Relaxed structures from a DFT study of atomic Cl adsorbed on β-Si3N4(0001) with 6.0 Si-H and 6.0 NH per nm²

They can include metastable forms and reference structures, such as a clean host or a free molecule. Learned potentials proposed many of the starting structures, and made any amorphous part.

A slab (ClH36N60Si45, net moment 1 μB), relaxed in r2SCAN+rVV10 with the first 60 atoms held:
142
Lattice="13.1581 0 0 -6.5791 11.3953 0 0 0 25" pbc="T T F"
H 10.907 0.976 5
H 6.859 1.361 5
H 1.971 1.461 5
H 4.328 4.775 5
H 0.28 5.159 5
H 8.55 5.26 5
H -2.251 8.573 5
H 6.859 8.957 5
H 1.971 9.058 5
H 4.546 1.866 5.36
H -0.657 2.727 5.36
H 9.268 3.005 5.359
H -2.033 5.664 5.36
H 5.922 6.525 5.36
H 2.689 6.803 5.359
H 4.546 9.463 5.36
H -0.657 10.323 5.36
H -3.89 10.602 5.359
N 8.772 0 6.197
Si 10.487 0.212 6.197
Si 7.731 1.379 6.197
Si 1.52 2.207 6.197
N -0.203 2.392 6.197
N 4.609 2.426 6.197
N 8.752 2.779 6.197
N 2.193 3.798 6.197
Si 3.908 4.011 6.197
Si 1.152 5.177 6.197
Si 8.099 6.006 6.197
N -1.97 6.225 6.197
N 6.376 6.191 6.197
N 2.173 6.577 6.197
N -4.386 7.597 6.197
Si -2.672 7.809 6.197
Si 7.731 8.975 6.197
Si 1.52 9.804 6.197
N -0.203 9.989 6.197
N 4.609 10.023 6.197
N -4.406 10.375 6.197
N 4.386 0 7.649
N 10.985 1.02 7.649
N 1.97 1.372 7.649
N 6.782 1.406 7.649
Si 5.059 1.591 7.649
Si -1.152 2.42 7.649
Si 9.251 3.586 7.649
N -2.193 3.799 7.649
N 4.406 4.818 7.649
N 0.203 5.205 7.649
N 8.549 5.171 7.649
Si -1.52 5.389 7.649
Si 5.427 6.218 7.649
Si 2.672 7.384 7.649
N 4.386 7.597 7.649
N -2.173 8.617 7.649
N 1.97 8.969 7.649
N 6.782 9.003 7.649
Si 5.059 9.188 7.649
Si -1.152 10.017 7.649
Si -3.908 11.183 7.649
N 8.773 0 9.103
Si 10.489 0.201 9.098
Si 7.741 1.383 9.095
Si 1.511 2.214 9.095
N -0.22 2.394 9.107
N 4.615 2.414 9.103
N 8.761 2.792 9.107
N 2.192 3.799 9.103
Si 3.908 4.003 9.098
Si 1.161 5.185 9.098
Si 8.087 6.01 9.098
N -1.963 6.21 9.107
N 6.362 6.187 9.101
N 2.177 6.591 9.102
N -4.387 7.596 9.102
Si -2.673 7.798 9.095
Si 7.737 8.98 9.098
Si 1.513 9.807 9.098
N -0.217 9.989 9.103
N 4.619 10.013 9.101
N -4.399 10.387 9.103
N 10.963 1.014 10.541
N 1.986 1.395 10.532
N 6.793 1.379 10.531
N 4.385 4.819 10.533
N 0.219 5.189 10.541
N 8.555 5.193 10.541
N -2.202 8.621 10.531
N 1.98 8.986 10.534
N 6.792 8.986 10.534
Si 5.076 1.586 10.569
Si -1.165 2.404 10.577
Si 9.242 3.606 10.578
Si -1.498 5.388 10.577
Si 5.416 6.211 10.576
Si 2.671 7.398 10.576
N 4.386 7.597 10.622
Si 5.071 9.183 10.576
Si -1.164 10.005 10.569
Si -3.912 11.2 10.569
N 4.386 0 10.659
N -2.193 3.799 10.677
N 4.601 2.483 11.945
N -0.151 9.967 11.945
N -4.45 10.341 11.946
Si 10.482 0.223 12.023
Si 7.706 1.339 12.011
Si 1.565 2.207 12.012
N -0.142 2.362 11.952
N 8.694 2.741 11.951
Si 3.91 4.055 12.027
Si 1.145 5.168 12.023
Si 8.11 6.005 12.023
N 6.415 6.183 11.959
N -1.972 6.295 11.951
N 2.148 6.547 11.96
Si -2.694 7.85 12.011
Si 7.692 8.956 12.027
Si 1.556 9.78 12.027
N 4.596 10.061 11.959
N 2.199 3.803 12.142
N 8.765 7.6 12.143
N 2.193 11.387 12.142
H 4.662 1.97 12.815
H -0.606 2.617 12.814
H 9.139 3.021 12.815
H -1.952 5.769 12.815
H 5.923 6.533 12.794
H 2.697 6.799 12.794
H 4.533 9.458 12.792
H -0.627 10.165 12.815
H -4.042 10.656 12.816
H 10.949 1.027 13.173
H 2.002 1.4 13.17
H 6.789 1.363 13.17
H 4.396 4.812 13.187
H 0.217 5.169 13.173
H 8.572 5.199 13.173
H -2.214 8.632 13.17
H 1.968 8.98 13.187
H 6.793 8.998 13.187
Cl 4.383 7.592 14.117

A slab (ClH36N60Si45, net moment 1 μB), relaxed in r2SCAN+rVV10 with the first 60 atoms held:
142
Lattice="13.1581 0 0 -6.5791 11.3953 0 0 0 25" pbc="T T F"
H 10.907 0.976 5
H 6.859 1.361 5
H 1.971 1.461 5
H 4.328 4.775 5
H 0.28 5.159 5
H 8.55 5.26 5
H -2.251 8.573 5
H 6.859 8.957 5
H 1.971 9.058 5
H 4.546 1.866 5.36
H -0.657 2.727 5.36
H 9.268 3.005 5.359
H -2.033 5.664 5.36
H 5.922 6.525 5.36
H 2.689 6.803 5.359
H 4.546 9.463 5.36
H -0.657 10.323 5.36
H -3.89 10.602 5.359
N 8.772 0 6.197
Si 10.487 0.212 6.197
Si 7.731 1.379 6.197
Si 1.52 2.207 6.197
N -0.203 2.392 6.197
N 4.609 2.426 6.197
N 8.752 2.779 6.197
N 2.193 3.798 6.197
Si 3.908 4.011 6.197
Si 1.152 5.177 6.197
Si 8.099 6.006 6.197
N -1.97 6.225 6.197
N 6.376 6.191 6.197
N 2.173 6.577 6.197
N -4.386 7.597 6.197
Si -2.672 7.809 6.197
Si 7.731 8.975 6.197
Si 1.52 9.804 6.197
N -0.203 9.989 6.197
N 4.609 10.023 6.197
N -4.406 10.375 6.197
N 4.386 0 7.649
N 10.985 1.02 7.649
N 1.97 1.372 7.649
N 6.782 1.406 7.649
Si 5.059 1.591 7.649
Si -1.152 2.42 7.649
Si 9.251 3.586 7.649
N -2.193 3.799 7.649
N 4.406 4.818 7.649
N 0.203 5.205 7.649
N 8.549 5.171 7.649
Si -1.52 5.389 7.649
Si 5.427 6.218 7.649
Si 2.672 7.384 7.649
N 4.386 7.597 7.649
N -2.173 8.617 7.649
N 1.97 8.969 7.649
N 6.782 9.003 7.649
Si 5.059 9.188 7.649
Si -1.152 10.017 7.649
Si -3.908 11.183 7.649
N 8.772 0 9.109
Si 10.488 0.202 9.095
Si 7.739 1.385 9.095
Si 1.505 2.208 9.094
N -0.22 2.394 9.105
N 4.615 2.411 9.105
N 8.76 2.791 9.103
N 2.193 3.798 9.134
Si 3.915 3.998 9.094
Si 1.159 5.19 9.094
Si 8.09 6.01 9.094
N -1.965 6.212 9.102
N 6.362 6.192 9.102
N 2.183 6.59 9.105
N -4.386 7.597 9.11
Si -2.671 7.8 9.094
Si 7.738 8.981 9.094
Si 1.509 9.809 9.095
N -0.218 9.99 9.103
N 4.616 10.01 9.103
N -4.398 10.387 9.102
N 10.963 1.021 10.533
N 1.981 1.385 10.526
N 6.792 1.387 10.533
N 4.389 4.822 10.526
N 0.208 5.189 10.526
N 8.563 5.189 10.532
N -2.196 8.62 10.532
N 1.982 8.988 10.533
N 6.791 8.982 10.532
Si 5.079 1.588 10.571
Si -1.165 2.405 10.571
Si 9.24 3.6 10.57
Si -1.511 5.389 10.567
Si 5.422 6.21 10.567
Si 2.664 7.403 10.571
Si 5.077 9.19 10.57
Si -1.159 10.001 10.57
Si -3.912 11.191 10.567
N 4.387 -0.001 10.681
N 10.964 3.798 10.681
N 4.386 7.598 10.681
Si 10.475 0.254 12.01
Si 7.7 1.347 12.01
Si 1.547 2.152 12.01
N -0.146 2.361 11.955
N 4.607 2.491 11.955
N 8.697 2.742 11.953
Si 3.941 4.063 12.011
Si 1.09 5.181 12.01
Si 8.142 5.995 12.008
N 6.436 6.162 11.95
N -1.976 6.292 11.95
N 2.118 6.543 11.955
Si -2.684 7.853 12.008
Si 7.699 8.943 12.008
Si 1.562 9.793 12.01
N -0.144 9.959 11.953
N 4.605 10.09 11.953
N -4.461 10.337 11.95
N 2.193 3.799 12.12
N 8.772 0 12.154
N -4.386 7.597 12.154
H 4.556 1.953 12.811
H -0.587 2.675 12.811
H 9.188 2.988 12.802
H -2.013 5.743 12.8
H 5.98 6.472 12.799
H 2.61 6.767 12.811
H 4.572 9.541 12.802
H -0.603 10.262 12.802
H -3.967 10.579 12.8
H 2.034 1.361 13.144
H 4.383 4.88 13.143
H 0.162 5.154 13.144
H 10.946 1.042 13.17
H 6.783 1.363 13.169
H 8.587 5.193 13.168
H -2.212 8.638 13.168
H 2.008 8.992 13.17
H 6.783 8.959 13.169
Cl 2.192 3.799 14.669
